Relaxed point defects in Cu2InGaO4 (P-3m1)

Each is one defect in a periodic cell, named by the atoms that it adds and removes. Nearby atoms may have rearranged, and its site needn't be the most stable one. Unless it was free, the lattice is the bulk crystal's, which may come from another functional.

N in place of one O atom (Cu24Ga12In12NO47, charge -1), loosely relaxed in r2SCAN:
96
Lattice="9.3979 5.4259 0 0 10.8517 0 0 0 11.5477" pbc="T T T"
In 1.56 2.712 0.004
In 0.001 5.427 0.012
In 6.266 5.425 0.011
In 9.396 5.432 0.007
In 7.837 8.136 0.004
In 3.134 10.851 0.012
O 0 1.81 1.136
O 3.135 1.811 1.141
O 1.571 4.525 1.142
O 4.695 4.52 1.143
O 0 7.241 1.142
O 3.133 7.235 1.136
O 6.261 7.238 1.14
O 1.566 9.943 1.141
O 4.703 9.944 1.144
O 7.827 9.95 1.141
O 6.266 12.66 1.139
O 7.831 15.369 1.143
Cu 0.001 1.812 2.995
Cu 4.696 4.521 2.986
Cu 1.574 4.562 2.982
Cu -0.001 7.245 2.985
Cu 3.133 7.237 2.979
Cu 6.228 7.222 2.98
Cu 1.594 9.927 2.981
Cu 4.702 9.946 2.986
Cu 7.825 9.988 2.981
Cu 3.165 12.647 2.982
Cu 6.267 12.661 2.981
Cu 7.8 15.35 2.983
N -0.001 1.807 4.813
O 4.69 4.516 4.825
O 1.576 4.573 4.818
O 0 7.247 4.824
O 3.134 7.236 4.819
O 6.218 7.216 4.816
O 1.606 9.913 4.816
O 4.707 9.943 4.825
O 7.823 10.001 4.817
O 3.18 12.64 4.817
O 6.265 12.661 4.821
O 7.792 15.34 4.818
Ga 0.003 0.05 5.705
Ga 1.519 2.685 5.706
Ga 7.877 8.111 5.704
Ga 0.001 5.441 5.779
Ga 3.122 5.424 5.771
Ga 6.255 5.418 5.78
Ga 4.71 8.129 5.772
Ga 1.571 8.15 5.773
Ga 3.142 10.844 5.78
Ga 6.277 10.85 5.772
Ga 4.689 13.554 5.773
Ga 7.829 13.577 5.773
O 3.108 3.603 6.704
O 4.676 6.315 6.732
O 7.765 6.292 6.749
O 1.569 6.359 6.732
O 3.159 9.028 6.732
O 6.292 9.029 6.704
O 0.002 9.07 6.706
O 4.723 11.741 6.733
O 7.832 11.784 6.732
O 6.24 14.453 6.732
O 0.005 3.697 6.75
O 1.634 11.715 6.753
Cu 3.11 3.607 8.545
Cu 6.289 9.032 8.545
Cu 0.002 9.074 8.547
Cu 6.25 3.611 8.568
Cu 0.004 3.687 8.573
Cu 1.567 6.345 8.567
Cu 4.691 6.319 8.567
Cu 7.773 6.297 8.572
Cu 3.147 9.038 8.567
Cu 1.625 11.72 8.576
Cu 4.709 11.746 8.568
Cu 7.833 11.771 8.568
O 0 3.626 10.41
O 3.128 3.615 10.393
O 6.261 3.619 10.407
O 1.563 6.333 10.406
O 4.699 6.326 10.406
O 7.825 6.327 10.41
O 3.136 9.045 10.406
O 6.271 9.041 10.393
O 0 9.051 10.394
O 1.572 11.752 10.413
O 4.699 11.752 10.407
O 7.834 11.759 10.408
In 4.696 2.712 11.546
In 3.13 5.424 11.545
In 1.566 8.141 11.544
In 4.701 8.139 11.544
In 6.265 10.85 11.546
In 7.832 13.569 11.546
